Relaxed structures: R-3m RbLaS2(10-11) on I-42d CuGaSe2(110)

4 cells of RbLaS2(10-11) on 3 of CuGaSe2(110), with [01-1-1] along [1-10]; the film is strained by +1.4% and −2.4% in the plane and +0.5% along its normal. The learned potential PET-MAD placed the film on the substrate, for up to three pairs of terminations. DFT then relaxed up to 6 Å on each side of the interface, with the rest of the substrate held and the rest of the film rigid, and the same atoms of each slab alone.

The interface (36 Cu, 36 Ga, 20 La, 20 Rb, 40 S and 72 Se atoms), relaxed in r2SCAN+rVV10:
224
Lattice="4.6083 6.4309 0 -15.7654 6.4309 0 0 0 56" pbc="T T F"
Se -3.401 2.473 7.046
Se -12.375 8.904 7.046
Se -5.584 8.904 7.046
Se -7.937 5.7 7.388
Se -1.146 5.7 7.388
Se -10.12 12.131 7.388
Cu -8.285 3.41 7.992
Cu -1.493 3.41 7.992
Ga -12.689 6.819 7.966
Ga -5.898 6.819 7.966
Ga 0.893 6.818 7.966
Cu -10.468 9.84 7.992
Cu -4.291 3.028 9.188
Cu -13.265 9.459 9.188
Cu -6.474 9.459 9.188
Se 0.098 2.422 9.401
Se -11.276 5.522 9.396
Se -4.485 5.522 9.396
Se 2.306 5.522 9.396
Ga -9.042 6.434 9.385
Ga -2.25 6.434 9.385
Ga 4.541 6.434 9.385
Se -8.877 8.853 9.401
Se -2.086 8.853 9.401
Se -3.354 2.401 11.332
Cu -12.377 6.423 11.341
Cu -5.586 6.423 11.341
Cu 1.205 6.423 11.341
Se -12.328 8.832 11.332
Se -5.537 8.832 11.332
Ga -7.858 3.226 11.356
Ga -1.067 3.226 11.356
Se -7.863 5.647 11.376
Se -1.071 5.647 11.376
Ga -10.041 9.657 11.356
Se -10.045 12.078 11.376
Cu 0 0 13.335
Se 0.021 2.399 13.35
Ga -4.487 3.215 13.335
Ga 2.304 3.215 13.335
Se -11.239 5.639 13.319
Se -4.448 5.639 13.319
Se 2.343 5.639 13.319
Cu -8.974 6.431 13.335
Cu -2.183 6.431 13.335
Se -8.953 8.83 13.35
Se -2.161 8.83 13.35
Ga -6.67 9.646 13.335
Se -3.356 2.424 15.328
Cu -7.883 3.215 15.312
Cu -1.091 3.215 15.312
Se -7.861 5.615 15.297
Se -1.07 5.615 15.297
Ga -12.37 6.431 15.312
Ga -5.579 6.431 15.312
Ga 1.213 6.431 15.312
Se -12.331 8.855 15.328
Se -5.539 8.855 15.328
Cu -10.066 9.646 15.312
Se -10.044 12.045 15.297
Ga 0 0 17.29
Se 0.039 2.424 17.275
Cu -4.487 3.215 17.29
Cu 2.304 3.215 17.29
Se -11.257 5.615 17.306
Se -4.466 5.615 17.306
Se 2.326 5.615 17.306
Ga -8.974 6.431 17.29
Ga -2.183 6.431 17.29
Se -8.935 8.855 17.275
Se -2.144 8.855 17.275
Cu -6.67 9.646 17.29
Se -3.374 2.399 19.253
Ga -7.883 3.215 19.268
Ga -1.091 3.215 19.268
Se -7.843 5.639 19.284
Se -1.052 5.639 19.284
Cu -12.37 6.431 19.268
Cu -5.579 6.431 19.268
Cu 1.213 6.431 19.268
Se -12.348 8.83 19.253
Se -5.557 8.83 19.253
Ga -10.066 9.646 19.268
Se -10.026 12.07 19.284
Cu 0 0 21.246
Ga -4.487 3.215 21.246
Ga 2.304 3.215 21.246
Se -11.239 5.639 21.231
Se -4.448 5.639 21.231
Se 2.343 5.639 21.231
Cu -8.974 6.431 21.246
Cu -2.183 6.431 21.246
Ga -6.67 9.646 21.246
Se 0.021 2.399 21.262
Se -8.953 8.83 21.262
Se -2.161 8.83 21.262
Se -3.356 2.424 23.239
Cu -7.883 3.215 23.224
Cu -1.091 3.215 23.224
Se -7.861 5.615 23.209
Se -1.07 5.615 23.209
Ga -12.37 6.431 23.224
Ga -5.579 6.431 23.224
Ga 1.213 6.431 23.224
Se -12.331 8.855 23.239
Se -5.539 8.855 23.239
Cu -10.066 9.646 23.224
Se -10.044 12.045 23.209
Se -8.911 8.851 25.12
Se 0.028 2.467 25.195
Cu 2.291 3.207 25.189
Se -4.44 5.624 25.213
Se 2.367 5.6 25.184
Ga -8.999 6.447 25.156
Ga -2.139 6.427 25.224
Ga -15.731 6.473 25.192
Se -2.194 8.853 25.197
Cu -4.523 3.204 25.312
Se -11.246 5.6 25.251
Cu -6.64 9.624 25.27
Ga -10.146 9.634 27.039
Se -7.917 5.568 27.128
Se -12.375 8.76 27.116
Ga -3.531 9.567 27.136
Se -9.804 12.052 27.059
Se -3.272 2.346 27.19
Cu 1.326 6.356 27.19
Ga -0.998 3.264 27.265
Se -0.993 5.699 27.25
Cu -5.556 6.178 27.306
Se -5.734 8.657 27.305
Cu -12.04 6.356 27.474
Ga -5.029 3.754 28.039
Cu -0.237 0.361 28.318
Cu -9.524 6.501 28.561
Cu -2.527 6.693 28.767
Se -9.145 8.793 29.024
Se -2.274 9.023 29.097
Ga -13.244 9.898 29.089
Se 2.467 5.821 29.177
Se 0.189 2.497 29.251
Se -4.487 5.588 29.4
Ga -6.841 9.456 29.409
Se -11.286 5.448 29.6
Rb 0.361 7.892 30.749
Rb -9.833 11.826 30.681
S -11.973 9.264 30.891
S -7.051 8.451 31.446
S -3.15 6.864 31.835
S 0.565 5.07 31.987
La -10.064 7.407 32.134
La -5.795 6.062 32.366
La -2.016 4.501 32.588
La 1.629 2.709 32.672
S -8.541 5.341 33.26
S -4.667 3.611 33.383
S -12.613 6.701 33.403
S -0.91 1.877 33.474
Rb -6.745 10.147 34.147
Rb -2.921 8.715 34.252
Rb -10.879 11.726 34.292
Rb 0.978 6.938 34.436
S -9.674 8.577 34.814
S -5.667 7.023 35.099
S 2.214 3.744 35.226
S -1.746 5.395 35.258
La -8.279 6.255 36.004
La -4.36 4.622 36.102
La -12.202 7.779 36.072
La -0.437 2.982 36.153
S -3.012 2.221 37.087
S -6.954 3.829 37.087
S -10.895 5.437 37.087
S -14.836 7.044 37.087
Rb 2.76 5.542 37.941
Rb -1.181 7.15 37.941
Rb -5.123 8.758 37.941
Rb -9.064 10.365 37.941
S -0.015 4.039 38.798
S -3.956 5.647 38.798
S -7.897 7.255 38.798
S -11.839 8.862 38.798
La -2.602 3.251 39.787
La -6.543 4.859 39.787
La -10.485 6.466 39.787
La -14.426 8.074 39.787
S -1.246 0.856 40.776
S -5.188 2.463 40.776
S -9.129 4.071 40.776
S -13.07 5.679 40.776
Rb 0.585 5.784 41.63
Rb -3.357 7.392 41.63
Rb -7.298 9 41.63
Rb -11.239 10.607 41.63
S 1.751 2.674 42.487
S -2.19 4.281 42.487
S -6.132 5.889 42.487
S -10.073 7.497 42.487
La -0.836 1.885 43.476
La -4.777 3.493 43.476
La -8.719 5.101 43.476
La -12.66 6.708 43.476
S 1.135 7.475 44.404
S -2.795 9.067 44.385
S -6.748 10.691 44.404
S -10.678 12.282 44.385
Rb 2.257 4.347 45.353
Rb -1.596 5.919 45.418
Rb -5.626 7.562 45.353
Rb -9.479 9.135 45.418
S -0.518 2.82 46.173
S -4.399 4.471 46.222
S -8.401 6.035 46.173
S -12.282 7.686 46.222
La -7.069 3.582 46.989
La -14.952 6.797 46.989
La -3.131 1.883 47.054
La -11.013 5.098 47.054
S 2.934 6.162 48.033
S -4.949 9.377 48.033
S -1.062 7.887 48.093
S -8.945 11.102 48.093
Rb -3.815 6.521 48.979
Rb -11.698 9.736 48.979

The strained slab of R-3m RbLaS2(10-11) alone (20 La, 20 Rb and 40 S atoms), relaxed in r2SCAN+rVV10:
80
Lattice="4.6083 6.4309 0 -15.7654 6.4309 0 0 0 32" pbc="T T F"
Rb -0.726 8.013 6.784
Rb -8.608 11.227 6.782
S 0.415 5.159 7.733
S -3.467 6.658 7.675
S -7.469 8.373 7.732
S -11.349 9.873 7.674
La 1.866 2.999 8.724
La -6.017 6.214 8.725
La -2.079 4.513 8.787
La -9.962 7.728 8.787
S -4.752 3.619 9.539
S -12.636 6.835 9.538
S -0.739 2.069 9.62
S -8.622 5.284 9.621
Rb 1.09 6.965 10.422
Rb -2.952 8.619 10.353
Rb -6.797 10.182 10.421
Rb -10.837 11.835 10.35
S 2.215 3.837 11.382
S -1.751 5.458 11.4
S -5.668 7.053 11.382
S -9.635 8.673 11.4
La -0.414 3.01 12.32
La -4.372 4.6 12.309
La -8.297 6.225 12.32
La -12.255 7.815 12.309
S -3.023 2.231 13.296
S -6.965 3.839 13.296
S -10.906 5.446 13.296
S -14.847 7.054 13.296
Rb 2.749 5.552 14.15
Rb -1.192 7.16 14.15
Rb -5.134 8.767 14.15
Rb -9.075 10.375 14.15
S -0.026 4.049 15.007
S -3.967 5.657 15.007
S -7.908 7.264 15.007
S -11.85 8.872 15.007
La -2.613 3.261 15.996
La -6.554 4.868 15.996
La -10.496 6.476 15.996
La -14.437 8.084 15.996
S -1.257 0.865 16.985
S -5.199 2.473 16.985
S -9.14 4.081 16.985
S -13.082 5.689 16.985
Rb 0.574 5.794 17.839
Rb -3.368 7.401 17.839
Rb -7.309 9.009 17.839
Rb -11.251 10.617 17.839
S 1.74 2.683 18.696
S -2.201 4.291 18.696
S -6.143 5.899 18.696
S -10.084 7.506 18.696
La -0.847 1.895 19.685
La -4.789 3.503 19.685
La -8.73 5.11 19.685
La -12.671 6.718 19.685
S 1.124 7.485 20.613
S -2.806 9.077 20.593
S -6.759 10.7 20.613
S -10.689 12.292 20.593
Rb 2.246 4.357 21.562
Rb -1.607 5.929 21.627
Rb -5.637 7.572 21.562
Rb -9.49 9.145 21.627
S -0.529 2.83 22.383
S -4.41 4.48 22.431
S -8.412 6.045 22.383
S -12.293 7.696 22.431
La -7.08 3.591 23.198
La -14.963 6.807 23.198
La -3.142 1.893 23.264
La -11.024 5.108 23.264
S 2.922 6.171 24.242
S -4.96 9.387 24.242
S -1.073 7.896 24.302
S -8.956 11.112 24.302
Rb -3.826 6.531 25.188
Rb -11.709 9.746 25.188
